Relaxed structures from a DFT study of these cases:
- bis(ethylcyclopentadienyl)ruthenium adsorbed on a full inhibitor layer of acetic acid (bound by AcOH + OH* → C2H3O2* + H2O; 5.7 per nm²) on wurtzite CoO(0001) with 5.7 bridging OH per nm² (a model of cobalt's native oxide)
- the reaction Ru(EtCp)2 → C14H17Ru* + H* (by C-H scission; Ru(EtCp)2 = bis(ethylcyclopentadienyl)ruthenium) at a full inhibitor layer of acetic acid (bound by AcOH + OH* → C2H3O2* + H2O; 5.7 per nm²) on wurtzite CoO(0001) with 5.7 bridging OH per nm² (a model of cobalt's native oxide)
- the reaction [C2H3O2]* + Ru(EtCp)2 → EtCp* + [C2H3O2]Ru(EtCp)* (Ru(EtCp)2 = bis(ethylcyclopentadienyl)ruthenium) at a full inhibitor layer of acetic acid (bound by AcOH + OH* → C2H3O2* + H2O; 5.7 per nm²) on wurtzite CoO(0001) with 5.7 bridging OH per nm² (a model of cobalt's native oxide)
- bis(ethylcyclopentadienyl)ruthenium adsorbed on a full inhibitor layer of acetic acid (bound by AcOH + OH* → C2H3O2* + H2O; 5.7 per nm²), less one molecule per cell, on wurtzite CoO(0001) with 5.7 bridging OH per nm² (a model of cobalt's native oxide)
- the reaction Ru(EtCp)2 → C14H17Ru* + H* (by C-H scission, and then H2O leaves to the gas; Ru(EtCp)2 = bis(ethylcyclopentadienyl)ruthenium) at a full inhibitor layer of acetic acid (bound by AcOH + OH* → C2H3O2* + H2O; 5.7 per nm²), less one molecule per cell, on wurtzite CoO(0001) with 5.7 bridging OH per nm² (a model of cobalt's native oxide)
- the reaction O-H* + Ru(EtCp)2 → O-Ru(EtCp)* + EtCpH (Ru(EtCp)2 = bis(ethylcyclopentadienyl)ruthenium) at a full inhibitor layer of acetic acid (bound by AcOH + OH* → C2H3O2* + H2O; 5.7 per nm²), less one molecule per cell, on wurtzite CoO(0001) with 5.7 bridging OH per nm² (a model of cobalt's native oxide)
- the reaction [C2H3O2]* + Ru(EtCp)2 → EtCp* + [C2H3O2]Ru(EtCp)* (Ru(EtCp)2 = bis(ethylcyclopentadienyl)ruthenium) at a full inhibitor layer of acetic acid (bound by AcOH + OH* → C2H3O2* + H2O; 5.7 per nm²), less one molecule per cell, on wurtzite CoO(0001) with 5.7 bridging OH per nm² (a model of cobalt's native oxide)

They can include metastable forms and reference structures, such as a clean host or a free molecule. Learned potentials proposed many of the starting structures, and made any amorphous part.

A slab (C14Co48H30O63), relaxed in r2SCAN+rVV10 with the first 40 atoms held:
155
Lattice="12.7368 0 0 -6.3684 11.0304 0 0 0 25" pbc="T T F"
H 1.754 0.906 6.001
H 8.122 0.905 6.001
H 0.161 3.662 6
H 6.529 3.664 6.001
H -1.429 6.42 6.001
H 4.937 6.42 6.001
H -3.023 9.176 6.001
H 3.343 9.177 6.001
O 1.616 0.841 6.953
O 7.983 0.842 6.953
O 4.662 0.851 7.036
O 11.029 0.853 7.035
O 0.023 3.599 6.952
O 3.07 3.609 7.035
O 6.391 3.6 6.953
O 9.437 3.61 7.036
O -1.568 6.356 6.953
O 1.477 6.366 7.035
O 4.799 6.357 6.953
O 7.845 6.368 7.035
O -3.161 9.113 6.953
O -0.115 9.124 7.035
O 3.206 9.114 6.953
O 6.253 9.125 7.036
Co -0.131 1.685 7.573
Co 6.237 1.686 7.574
Co -1.722 4.443 7.574
Co 4.645 4.444 7.574
Co -3.314 7.199 7.574
Co 3.053 7.201 7.574
Co -4.906 9.958 7.574
Co 1.461 9.959 7.574
Co 3.227 1.888 7.74
Co 9.595 1.89 7.74
Co 1.635 4.645 7.739
Co 8.002 4.647 7.74
Co 0.044 7.403 7.741
Co 6.411 7.405 7.739
Co -1.549 10.16 7.74
Co 4.818 10.162 7.739
O -0.056 1.842 9.537
O 6.342 1.778 9.52
O -1.674 4.593 9.535
O 4.724 4.608 9.536
O 3.124 7.343 9.54
O -3.239 7.358 9.531
O -4.754 10.143 9.522
O 1.595 10.094 9.514
O 9.539 1.846 9.695
O 3.184 1.85 9.696
O 1.581 4.561 9.698
O 7.897 4.585 9.668
O -0.022 7.313 9.674
O 6.291 7.352 9.677
O -1.63 10.077 9.683
O 4.77 10.146 9.681
Co 1.537 0.942 10.211
Co 7.927 0.883 10.216
Co 6.282 3.621 10.173
Co -0.087 3.678 10.201
Co -1.671 6.424 10.211
Co 0.011 9.185 10.238
Co 3.166 9.175 10.208
Co 6.397 9.229 10.236
Co 4.775 0.899 10.321
Co 9.493 3.697 10.341
Co 1.575 6.416 10.335
Co 4.683 6.419 10.264
Co 7.915 6.447 10.269
Co -3.242 9.162 10.282
Co 11.132 0.951 10.379
Co 3.195 3.689 10.377
O 6.297 3.432 12.077
O 3.295 9.157 12.147
O 7.995 0.768 12.153
O 1.528 0.967 12.157
O -0.105 3.699 12.15
O -1.606 6.433 12.153
O 4.686 6.405 12.231
O 7.866 6.442 12.208
O -3.199 9.085 12.246
O 0.051 9.191 12.177
O 6.458 9.257 12.172
O 4.728 0.833 12.28
O 9.386 3.723 12.302
O 1.533 6.396 12.304
O 11.08 0.951 12.36
O 3.241 3.704 12.362
Co 6.408 1.667 12.828
Co -1.679 4.616 12.819
Co 6.273 7.412 12.792
Co 1.691 9.997 12.844
Co -4.7 10.175 12.848
Co 3.149 1.815 12.881
Co -0.026 1.894 12.889
Co 9.435 1.857 12.912
Co 1.535 4.527 12.866
Co 4.904 4.578 12.915
Co 7.728 4.591 12.868
Co -3.221 7.247 12.879
Co -0.05 7.375 12.876
Co 3.133 7.366 12.883
Co -1.575 10.01 12.861
Co 4.849 10.099 12.873
O 6.336 4.88 14.225
O 6.737 1.553 14.743
O -1.991 4.793 14.743
O -3.323 6.611 14.742
O 6.183 7.768 14.724
O 3.037 1.394 14.782
O 8.959 1.929 14.808
O 0.081 2.278 14.801
O 1.235 4.216 14.764
H 6.349 5.675 14.774
O -0.387 7.643 14.79
O 2.889 7.696 14.795
O -1.512 9.597 14.772
O 1.901 9.722 14.772
O 5.169 9.779 14.786
O -4.461 10.473 14.764
C 2.495 0.403 15.345
C 7.839 1.685 15.345
C 0.576 3.308 15.346
C -2.78 5.608 15.296
C -1.01 8.592 15.347
C 5.788 8.817 15.319
C 2.425 8.727 15.355
C 9.627 5.347 16.741
C 2.524 0.363 16.847
C 7.796 1.556 16.843
C 0.395 3.465 16.829
C -1.217 8.504 16.836
C 6.09 8.893 16.789
H 9.356 4.297 16.855
C 2.505 8.803 16.855
H 7.166 8.778 16.919
H 0.104 4.493 17.043
H -2.263 8.24 17.008
H 7.349 0.593 17.094
H 8.819 5.991 17.081
H 3.183 9.618 17.117
H 1.517 0.573 17.215
H 3.217 1.103 17.239
H 7.146 2.333 17.248
H -0.347 2.766 17.207
H 5.761 9.84 17.207
H -3.569 10.395 17.183
H 8.792 1.632 17.273
H 1.355 3.287 17.319
H -2.22 5.521 17.348
H -0.579 7.742 17.278
H 2.865 7.868 17.276
H 5.601 8.063 17.302
H 1.526 9.051 17.264
H -1.043 9.477 17.296

A slab (C28Co48H48O63Ru), relaxed in r2SCAN+rVV10 with the first 40 atoms held:
188
Lattice="12.7368 0 0 -6.3684 11.0304 0 0 0 30" pbc="T T F"
H 1.754 0.906 6
H 8.122 0.905 6.001
H 0.161 3.662 6
H 6.529 3.664 6.001
H -1.429 6.42 6.001
H 4.937 6.42 6
H -3.023 9.176 6.001
H 3.343 9.177 6.001
O 1.616 0.841 6.953
O 7.983 0.842 6.953
O 4.662 0.851 7.036
O 11.029 0.853 7.035
O 0.023 3.599 6.952
O 3.07 3.609 7.035
O 6.391 3.6 6.953
O 9.437 3.61 7.036
O -1.568 6.356 6.953
O 1.477 6.366 7.035
O 4.799 6.357 6.953
O 7.845 6.368 7.035
O -3.161 9.113 6.953
O -0.115 9.124 7.035
O 3.206 9.114 6.953
O 6.253 9.125 7.036
Co -0.131 1.685 7.573
Co 6.237 1.686 7.574
Co -1.722 4.443 7.574
Co 4.645 4.444 7.575
Co -3.314 7.199 7.574
Co 3.053 7.201 7.575
Co -4.906 9.958 7.574
Co 1.461 9.959 7.574
Co 3.227 1.888 7.74
Co 9.595 1.89 7.74
Co 1.635 4.645 7.739
Co 8.002 4.647 7.74
Co 0.044 7.403 7.741
Co 6.411 7.405 7.74
Co -1.549 10.16 7.74
Co 4.818 10.162 7.739
O -0.035 1.868 9.516
O 6.341 1.855 9.538
O -1.652 4.627 9.522
O -3.239 7.349 9.531
O -4.767 10.126 9.51
O 1.599 10.115 9.506
O 4.711 4.583 9.564
O 3.156 7.291 9.56
O 3.188 1.842 9.693
O 9.542 1.84 9.679
O 1.584 4.566 9.697
O 7.868 4.58 9.679
O -0.006 7.32 9.675
O 6.249 7.29 9.682
O -1.619 10.118 9.686
O 4.757 10.112 9.662
Co 1.537 0.93 10.179
Co 7.909 0.908 10.197
Co -0.08 3.695 10.206
Co -1.654 6.448 10.23
Co 3.15 9.14 10.177
Co -3.23 9.168 10.237
Co 0.018 9.195 10.22
Co 6.384 9.177 10.18
Co 4.793 0.942 10.335
Co 11.156 0.935 10.29
Co 6.256 3.662 10.309
Co 9.509 3.71 10.256
Co 7.907 6.446 10.269
Co 3.177 3.677 10.402
Co 1.579 6.41 10.361
Co 4.68 6.352 10.393
O 7.991 0.838 12.133
O 1.517 0.911 12.111
O -0.126 3.701 12.146
O 3.24 9.127 12.111
O 6.419 9.18 12.106
O 11.164 0.897 12.243
O 9.452 3.709 12.21
O -1.592 6.482 12.171
O 7.868 6.478 12.219
O -3.181 9.118 12.192
O 0.05 9.215 12.151
O 4.82 0.946 12.313
O 6.266 3.619 12.262
O 1.501 6.39 12.33
O 3.162 3.648 12.374
O 4.689 6.251 12.401
Co 9.554 1.843 12.764
Co 7.851 4.615 12.812
Co -1.679 4.654 12.816
Co 6.229 7.374 12.801
Co -4.747 10.11 12.766
Co -1.574 10.083 12.765
Co 1.675 10.058 12.803
Co 4.821 10.06 12.77
Co 3.125 1.766 12.857
Co 6.477 1.795 12.913
Co -0.004 1.885 12.853
Co 1.503 4.52 12.907
Co -3.22 7.301 12.871
Co 3.138 7.329 12.871
Co -0.044 7.425 12.924
Co 4.764 4.386 13.322
O 2.698 1.3 14.695
O 9.524 1.771 14.702
O 7.298 2.009 14.692
O -1.959 4.976 14.726
O 7.436 5.036 14.728
O 6.239 7.838 14.72
O 2.688 7.886 14.7
O -1.512 9.818 14.684
O 5.055 9.757 14.677
O -4.696 10.329 14.696
O -0.038 2.294 14.756
O 1.073 4.256 14.789
O -3.138 6.896 14.797
O -0.362 7.881 14.824
O 1.851 9.964 14.751
H 7.414 5.978 14.965
H 6.595 4.651 15.118
C 2.099 0.348 15.26
C 8.403 1.793 15.275
C 0.392 3.34 15.328
C -2.475 5.955 15.333
H 4.036 6.364 15.29
C -0.936 8.893 15.322
C 2.362 8.943 15.3
C 5.731 8.868 15.264
C 4.651 4.206 15.383
C 3.992 5.422 15.809
H 4.39 1.146 16.047
H 5.936 1.858 16.291
C 4.369 3.249 16.46
C 1.857 0.459 16.736
C 4.92 1.865 16.67
C 5.896 9.009 16.743
C 8.38 1.547 16.756
C 0.067 3.482 16.788
C -2.248 6.013 16.816
C 2.583 9.002 16.785
C -0.948 9.059 16.815
H 0.781 0.457 16.907
H 7.917 0.573 16.921
H -0.962 3.165 16.955
C 3.261 5.216 17.013
H -1.2 6.278 16.959
H 7.473 6.934 17.031
H 6.952 8.962 16.997
H 3.179 9.885 17.013
H -0.477 10.014 17.044
H 2.294 1.373 17.124
H 8.231 4.368 17.091
H 0.225 4.504 17.116
H 3.09 8.108 17.138
H 5.468 9.944 17.092
H 9.39 1.543 17.16
H 5.398 8.161 17.214
H -1.981 9.125 17.159
H -4.087 10.624 17.248
H 7.76 2.288 17.256
H -2.399 5.036 17.266
H -2.881 6.753 17.295
H -0.436 8.252 17.329
H 1.629 9.108 17.299
H 0.722 2.829 17.363
C 3.49 3.872 17.411
Ru 5.38 4.916 17.426
H 2.637 5.937 17.521
C 7.132 6.197 17.741
C 7.544 4.832 17.779
C 4.894 1.406 18.129
H 5.557 0.554 18.287
H 3.105 3.41 18.31
H 3.9 1.098 18.458
H 5.221 2.205 18.792
C 6.21 6.405 18.812
C 6.88 4.202 18.866
H 5.737 7.337 19.077
H 7.002 3.177 19.181
C 6.035 5.164 19.504
H 3.307 5.565 19.945
C 5.214 4.924 20.733
H 4.96 3.86 20.778
C 3.943 5.76 20.809
H 4.17 6.828 20.821
H 5.835 5.125 21.615
H 3.381 5.533 21.716

A slab (C28Co48H48O63Ru), relaxed in r2SCAN+rVV10 with the first 40 atoms held:
188
Lattice="12.7368 0 0 -6.3684 11.0304 0 0 0 30" pbc="T T F"
H 1.754 0.906 6
H 8.122 0.905 6.001
H 0.161 3.662 6
H 6.529 3.664 6.001
H -1.429 6.42 6.001
H 4.937 6.42 6
H -3.023 9.176 6.001
H 3.343 9.177 6.001
O 1.616 0.841 6.953
O 7.983 0.842 6.953
O 4.662 0.851 7.036
O 11.029 0.853 7.035
O 0.023 3.599 6.952
O 3.07 3.609 7.035
O 6.391 3.6 6.953
O 9.437 3.61 7.036
O -1.568 6.356 6.953
O 1.477 6.366 7.035
O 4.799 6.357 6.953
O 7.845 6.368 7.035
O -3.161 9.113 6.953
O -0.115 9.124 7.035
O 3.206 9.114 6.953
O 6.253 9.125 7.036
Co -0.131 1.685 7.573
Co 6.237 1.686 7.574
Co -1.722 4.443 7.574
Co 4.645 4.444 7.575
Co -3.314 7.199 7.574
Co 3.053 7.201 7.575
Co -4.906 9.958 7.574
Co 1.461 9.959 7.574
Co 3.227 1.888 7.74
Co 9.595 1.89 7.74
Co 1.635 4.645 7.739
Co 8.002 4.647 7.74
Co 0.044 7.403 7.741
Co 6.411 7.405 7.74
Co -1.549 10.16 7.74
Co 4.818 10.162 7.739
O -0.021 1.858 9.512
O 6.326 1.878 9.537
O -1.66 4.634 9.526
O -3.231 7.342 9.538
O 3.143 7.289 9.549
O -4.768 10.107 9.516
O 1.549 10.12 9.504
O 4.704 4.599 9.564
O 3.197 1.846 9.692
O 9.547 1.845 9.679
O 1.572 4.56 9.691
O 7.862 4.574 9.676
O -0.007 7.329 9.675
O 6.27 7.293 9.688
O -1.627 10.119 9.693
O 4.755 10.081 9.663
Co 3.11 9.142 10.135
Co 1.554 0.917 10.164
Co 7.895 0.92 10.162
Co 11.161 0.916 10.244
Co -0.09 3.689 10.193
Co 6.389 9.169 10.219
Co 4.798 0.94 10.341
Co 6.246 3.683 10.322
Co 9.501 3.719 10.266
Co 7.92 6.431 10.284
Co -1.641 6.453 10.256
Co -3.227 9.159 10.258
Co -0.007 9.186 10.273
Co 3.171 3.684 10.39
Co 1.568 6.406 10.361
Co 4.678 6.378 10.375
O 1.573 0.903 12.096
O 7.99 0.879 12.093
O -0.146 3.654 12.132
O 3.129 9.164 12.059
O 11.202 0.847 12.2
O 9.438 3.71 12.221
O 7.911 6.422 12.233
O -1.532 6.494 12.197
O -3.176 9.103 12.221
O 0.014 9.195 12.203
O 6.431 9.18 12.155
O 4.848 0.956 12.324
O 6.234 3.675 12.28
O 1.518 6.348 12.315
O 3.152 3.664 12.364
O 4.688 6.339 12.374
Co 9.601 1.828 12.69
Co 4.753 10.026 12.678
Co 0.029 1.835 12.814
Co -1.674 4.655 12.784
Co 6.298 7.338 12.827
Co -4.73 10.118 12.796
Co -1.585 10.095 12.811
Co 1.61 10.124 12.801
Co 3.154 1.786 12.857
Co 6.492 1.84 12.878
Co 1.472 4.493 12.9
Co 7.846 4.582 12.93
Co -3.18 7.275 12.877
Co 3.116 7.386 12.891
Co 0.029 7.407 13.061
Co 4.719 4.512 13.262
O 4.56 8.918 14.323
O 1.94 7.917 14.424
O 7.549 2.292 14.517
O 9.686 1.67 14.635
O 2.78 1.341 14.717
O -0.018 2.144 14.733
O -2.033 4.873 14.701
O -1.625 9.91 14.75
O -4.665 10.396 14.719
O 0.921 4.192 14.757
O 7.362 5.06 14.847
O -3.254 6.763 14.787
O 6.446 7.847 14.773
O 1.701 10.094 14.785
O -0.701 7.861 14.885
H 7.455 6.006 15.044
H 6.427 4.824 15.126
C 5.578 8.706 15.07
C 8.58 1.935 15.171
H 3.454 6.463 15.161
C 1.927 8.928 15.199
C 2.208 0.376 15.289
C 0.308 3.233 15.297
C 4.493 4.471 15.298
C -2.653 5.78 15.318
C -1.264 8.875 15.381
C 3.583 5.528 15.684
H 4.595 1.399 15.899
H 5.759 10.601 15.936
H 6.061 2.319 15.966
C 4.339 3.462 16.341
C 5.686 9.568 16.284
C 5.107 2.181 16.465
C 8.489 1.837 16.663
C -0.059 3.358 16.748
C 2.122 8.683 16.662
C 2.094 0.428 16.787
C 2.833 5.156 16.837
C -2.672 5.668 16.816
H 2.987 8.036 16.82
H 7.898 0.953 16.905
H -1.039 2.912 16.909
H -2.635 8.569 16.946
C -1.588 8.866 16.85
H 6.549 9.319 16.891
H 4.763 9.493 16.858
H 7.172 7.118 16.992
H 1.251 8.134 17.026
H 1.047 0.578 17.05
H 9.482 1.739 17.098
H 7.963 2.7 17.068
H -0.048 4.399 17.056
H 9.9 4.631 17.104
H 2.684 1.244 17.188
C 3.303 3.876 17.244
H -1.687 5.957 17.185
H 2.224 9.614 17.216
H -3.959 10.509 17.218
H 0.673 2.814 17.345
H 2.042 5.726 17.299
H -3.421 6.315 17.262
H -1.482 9.867 17.265
Ru 4.911 5.294 17.397
H -0.978 8.153 17.398
C 6.637 6.593 17.77
H 5.843 0.728 17.89
C 5.339 1.698 17.892
H 7.72 4.639 17.924
H 2.967 3.338 18.12
C 6.922 5.28 18.26
H 5.965 2.398 18.447
H 5.062 8.066 18.38
H 4.41 1.575 18.455
C 5.511 7.094 18.493
H 2.448 6.989 19.166
C 5.969 4.977 19.275
C 5.085 6.093 19.422
H 5.913 4.064 19.849
H 3.335 8.233 20.045
C 2.921 7.225 20.119
C 4.002 6.205 20.45
H 3.551 5.218 20.592
H 2.154 7.241 20.894
H 4.462 6.468 21.411

A slab (C28Co48H46O62Ru), relaxed in r2SCAN+rVV10 with the first 40 atoms held:
185
Lattice="12.7368 0 0 -6.3684 11.0304 0 0 0 30" pbc="T T F"
H 1.754 0.906 6
H 8.122 0.905 6.001
H 0.161 3.662 6
H 6.529 3.664 6.001
H -1.429 6.42 6.001
H 4.937 6.42 6
H -3.023 9.176 6.001
H 3.343 9.177 6.001
O 1.616 0.841 6.953
O 7.983 0.842 6.953
O 4.662 0.851 7.036
O 11.029 0.853 7.035
O 0.023 3.599 6.952
O 3.07 3.609 7.035
O 6.391 3.6 6.953
O 9.437 3.61 7.036
O -1.568 6.356 6.953
O 1.477 6.366 7.035
O 4.799 6.357 6.953
O 7.845 6.368 7.035
O -3.161 9.113 6.953
O -0.115 9.124 7.035
O 3.206 9.114 6.953
O 6.253 9.125 7.036
Co -0.131 1.685 7.573
Co 6.237 1.686 7.574
Co -1.722 4.443 7.574
Co 4.645 4.444 7.575
Co -3.314 7.199 7.574
Co 3.053 7.201 7.575
Co -4.906 9.958 7.574
Co 1.461 9.959 7.574
Co 3.227 1.888 7.74
Co 9.595 1.89 7.74
Co 1.635 4.645 7.739
Co 8.002 4.647 7.74
Co 0.044 7.403 7.741
Co 6.411 7.405 7.74
Co -1.549 10.16 7.74
Co 4.818 10.162 7.739
O 0.019 1.887 9.498
O 6.316 1.866 9.538
O -1.611 4.656 9.508
O -4.762 10.114 9.515
O 1.582 10.126 9.506
O 4.688 4.612 9.554
O -3.283 7.313 9.562
O 3.148 7.304 9.556
O 3.2 1.843 9.695
O 9.532 1.831 9.674
O 1.596 4.597 9.695
O 7.849 4.596 9.67
O -0.011 7.331 9.68
O 6.285 7.265 9.697
O -1.648 10.118 9.694
O 4.774 10.078 9.656
Co 1.562 0.916 10.191
Co 7.881 0.918 10.187
Co 11.193 0.928 10.177
Co -0.053 3.707 10.196
Co 9.519 3.741 10.15
Co -1.661 6.467 10.247
Co 3.138 9.15 10.163
Co 6.403 9.148 10.197
Co -0.002 9.205 10.222
Co 6.231 3.687 10.276
Co -3.242 9.139 10.264
Co 4.787 0.937 10.364
Co 3.173 3.682 10.397
Co 1.577 6.432 10.383
Co 4.677 6.38 10.394
Co 7.894 6.412 10.401
O 1.563 0.88 12.121
O 7.955 0.907 12.134
O 11.261 0.901 12.114
O -0.076 3.69 12.132
O 9.517 3.747 12.082
O 6.443 9.135 12.123
O 3.212 9.18 12.095
O 6.219 3.708 12.22
O -1.585 6.487 12.193
O -3.182 9.052 12.226
O 0.039 9.237 12.154
O 4.846 0.953 12.356
O 3.153 3.646 12.361
O 4.657 6.331 12.391
O 7.833 6.34 12.395
O 1.51 6.425 12.357
Co 9.637 1.854 12.494
Co 4.837 10.08 12.682
Co 0.043 1.877 12.845
Co -1.633 4.637 12.772
Co -4.736 10.082 12.793
Co -1.591 10.075 12.783
Co 1.657 10.119 12.785
Co 3.132 1.775 12.899
Co 6.463 1.912 12.874
Co 1.517 4.544 12.92
Co 7.894 4.455 12.901
Co -3.233 7.232 12.939
Co 3.122 7.408 12.916
Co 6.229 7.362 12.927
Co -0.044 7.452 12.943
Co 4.73 4.489 13.279
O 7.775 2.917 14.316
O 9.726 1.829 14.436
O 4.951 10.023 14.606
O 2.723 1.234 14.731
O 0.044 2.247 14.749
O -2.03 4.784 14.679
O 2.628 8.036 14.727
O -1.6 9.785 14.701
O 1.718 10.086 14.731
O -4.683 10.27 14.724
O 1.058 4.262 14.793
O -0.417 7.873 14.846
O 5.952 8.01 14.76
O -3.094 6.757 14.86
C 8.717 2.308 14.98
C 2.174 0.254 15.301
C 0.475 3.283 15.337
C 4.555 4.314 15.257
C -2.454 5.777 15.342
C -1.089 8.824 15.342
C 2.178 9.057 15.311
C 5.502 9.085 15.25
H 3.624 6.352 15.443
H 4.652 1.218 15.593
H 6.175 2.061 15.594
C 3.807 5.383 15.875
C 5.258 1.922 16.163
C 4.568 3.25 16.25
H 8.237 4.72 16.406
C 8.592 2.121 16.454
H 7.23 7.177 16.46
H 8.56 1.046 16.639
C 5.576 9.256 16.737
C 2.074 0.285 16.799
C 0.311 3.322 16.829
C -2.127 5.758 16.807
C -1.36 8.833 16.819
C 2.179 9.074 16.813
H 9.494 2.51 16.93
H 7.709 2.598 16.852
H -1.088 6.081 16.892
H -2.393 8.505 16.953
H 5.211 10.239 17.023
H 1.026 0.431 17.067
H -0.583 2.777 17.126
H 6.601 9.122 17.075
H 2.668 1.098 17.207
H 0.293 4.346 17.187
H -2.191 4.742 17.189
C 3.315 4.982 17.151
Ru 5.485 4.974 17.218
C 7.647 5.128 17.208
C 7.109 6.446 17.242
H 2.406 8.089 17.215
H 4.975 8.471 17.196
H 1.217 9.427 17.178
H -1.288 9.848 17.199
H 2.935 9.784 17.151
H -3.976 10.358 17.211
H 1.182 2.837 17.27
H 6.29 0.481 17.412
C 3.784 3.658 17.386
H -2.77 6.415 17.381
H -0.703 8.165 17.367
C 5.579 1.302 17.522
H 2.695 5.567 17.815
H 4.686 0.904 18.01
H 6.013 2.04 18.197
H 3.606 3.075 18.279
C 7.25 4.455 18.402
C 6.36 6.575 18.451
H 7.535 3.463 18.715
H 5.836 7.454 18.79
C 6.43 5.34 19.167
H 3.777 5.368 20.05
C 5.86 5.043 20.519
H 5.771 3.958 20.626
H 4.576 6.785 20.73
C 4.51 5.697 20.788
H 6.577 5.367 21.284
H 4.145 5.441 21.783

A slab (C28Co48H48O63Ru), relaxed in r2SCAN+rVV10 with the first 40 atoms held:
188
Lattice="12.7368 0 0 -6.3684 11.0304 0 0 0 30" pbc="T T F"
H 1.754 0.906 6
H 8.122 0.905 6.001
H 0.161 3.662 6
H 6.529 3.664 6.001
H -1.429 6.42 6.001
H 4.937 6.42 6
H -3.023 9.176 6.001
H 3.343 9.177 6.001
O 1.616 0.841 6.953
O 7.983 0.842 6.953
O 4.662 0.851 7.036
O 11.029 0.853 7.035
O 0.023 3.599 6.952
O 3.07 3.609 7.035
O 6.391 3.6 6.953
O 9.437 3.61 7.036
O -1.568 6.356 6.953
O 1.477 6.366 7.035
O 4.799 6.357 6.953
O 7.845 6.368 7.035
O -3.161 9.113 6.953
O -0.115 9.124 7.035
O 3.206 9.114 6.953
O 6.253 9.125 7.036
Co -0.131 1.685 7.573
Co 6.237 1.686 7.574
Co -1.722 4.443 7.574
Co 4.645 4.444 7.575
Co -3.314 7.199 7.574
Co 3.053 7.201 7.575
Co -4.906 9.958 7.574
Co 1.461 9.959 7.574
Co 3.227 1.888 7.74
Co 9.595 1.89 7.74
Co 1.635 4.645 7.739
Co 8.002 4.647 7.74
Co 0.044 7.403 7.741
Co 6.411 7.405 7.74
Co -1.549 10.16 7.74
Co 4.818 10.162 7.739
O -0.003 1.877 9.511
O 6.329 1.882 9.543
O -1.633 4.632 9.501
O 3.122 7.323 9.546
O -4.759 10.129 9.509
O 1.581 10.123 9.503
O 4.703 4.602 9.56
O -3.318 7.297 9.57
O 3.208 1.85 9.7
O 9.539 1.826 9.666
O 1.567 4.583 9.697
O 7.888 4.592 9.677
O -0.023 7.327 9.675
O 6.325 7.267 9.701
O -1.652 10.127 9.687
O 4.772 10.082 9.659
Co 1.557 0.929 10.176
Co 7.899 0.921 10.176
Co 11.173 0.928 10.223
Co -0.093 3.697 10.225
Co -1.684 6.441 10.209
Co -3.244 9.127 10.235
Co -0.009 9.207 10.198
Co 3.137 9.165 10.173
Co 6.407 9.157 10.178
Co 6.288 3.709 10.288
Co 9.519 3.723 10.27
Co 4.678 6.414 10.302
Co 4.804 0.943 10.356
Co 3.16 3.69 10.37
Co 1.561 6.424 10.362
Co 7.891 6.358 10.501
O 7.968 0.847 12.121
O 1.591 0.914 12.115
O 9.589 3.622 12.139
O -1.612 6.439 12.149
O 0.02 9.223 12.127
O 3.215 9.199 12.109
O 6.468 9.181 12.11
O 11.244 0.857 12.167
O -0.138 3.671 12.162
O 6.221 3.731 12.239
O -3.166 9.081 12.194
O 4.883 0.955 12.349
O 1.498 6.41 12.341
O 4.605 6.439 12.292
O 3.078 3.67 12.365
O 7.777 6.311 12.473
Co 9.616 1.798 12.629
Co 4.85 10.051 12.728
Co 0.034 1.847 12.832
Co 6.528 1.914 12.796
Co -1.73 4.6 12.848
Co -3.252 7.221 12.84
Co 6.221 7.4 12.84
Co -4.7 10.116 12.766
Co -1.586 10.069 12.807
Co 1.624 10.079 12.789
Co 3.172 1.78 12.866
Co 1.417 4.55 12.922
Co -0.095 7.419 12.859
Co 3.049 7.444 12.912
Co 4.671 4.584 12.967
Co 7.087 4.728 13.778
O 7.804 2.813 14.296
O 9.732 1.758 14.606
O 2.957 1.235 14.734
O 6.304 7.997 14.742
O -1.371 9.79 14.731
O 5.163 9.931 14.655
O 1.864 10.049 14.724
O -4.472 10.283 14.7
O 0.132 2.117 14.764
O 0.887 4.24 14.789
O -2.073 4.978 14.767
O -2.863 7.089 14.759
O -0.185 7.867 14.773
O 2.85 8.028 14.799
H 4.367 6.447 14.887
C 8.778 2.425 15.048
C 5.322 4.407 15.056
C 4.301 5.434 15.248
C 5.875 9.083 15.248
C 2.475 0.208 15.287
C 0.403 3.21 15.336
C -2.438 6.048 15.334
H 7.55 6.732 15.293
C -0.756 8.852 15.317
C 2.463 9.11 15.322
O 7.726 5.782 15.448
H 4.95 1.197 15.694
H 6.504 1.962 15.674
C 4.881 3.304 15.915
H 6.978 5.511 16.036
C 3.258 4.961 16.098
C 5.544 1.98 16.169
H 2.358 5.499 16.341
C 8.761 2.746 16.508
C 3.614 3.643 16.493
H 8.053 3.54 16.734
C 6.202 9.349 16.684
C 2.599 0.128 16.784
H 9.769 3 16.827
C 0.085 3.304 16.804
C -2.348 6.078 16.837
C -0.709 8.946 16.817
C 2.753 9.331 16.78
H 3.529 10.097 16.84
H -0.89 3.787 16.881
H 7.188 8.959 16.916
H 6.152 10.417 16.885
H 8.461 1.841 17.043
H 3.557 0.527 17.098
H 3.034 2.996 17.136
H -1.297 6.125 17.127
H -0.311 9.92 17.087
H -3.876 10.135 17.129
H 1.812 0.737 17.237
H -2.774 5.164 17.246
H -2.876 6.939 17.241
H 3.094 8.411 17.248
H -1.726 8.897 17.207
H 0.018 2.315 17.254
H 0.808 3.929 17.326
Ru 5.068 5.028 17.272
H -0.104 8.155 17.252
H 5.473 8.833 17.304
H 1.872 9.716 17.291
C 5.744 1.657 17.648
H 6.156 0.654 17.775
H 7.171 7.025 17.917
H 6.436 2.363 18.102
H 4.813 1.709 18.216
H 2.044 6.424 18.316
C 6.45 6.362 18.368
H 4.617 7.635 18.583
H 7.636 4.487 18.673
C 5.106 6.685 18.718
C 6.698 5.013 18.765
C 5.501 4.506 19.346
C 4.505 5.534 19.315
C 2.139 6.464 19.402
H 2.748 4.415 19.7
H 2.455 7.474 19.672
H 5.357 3.518 19.754
H 1.153 6.3 19.839
C 3.131 5.421 19.901
H 3.215 5.498 20.992
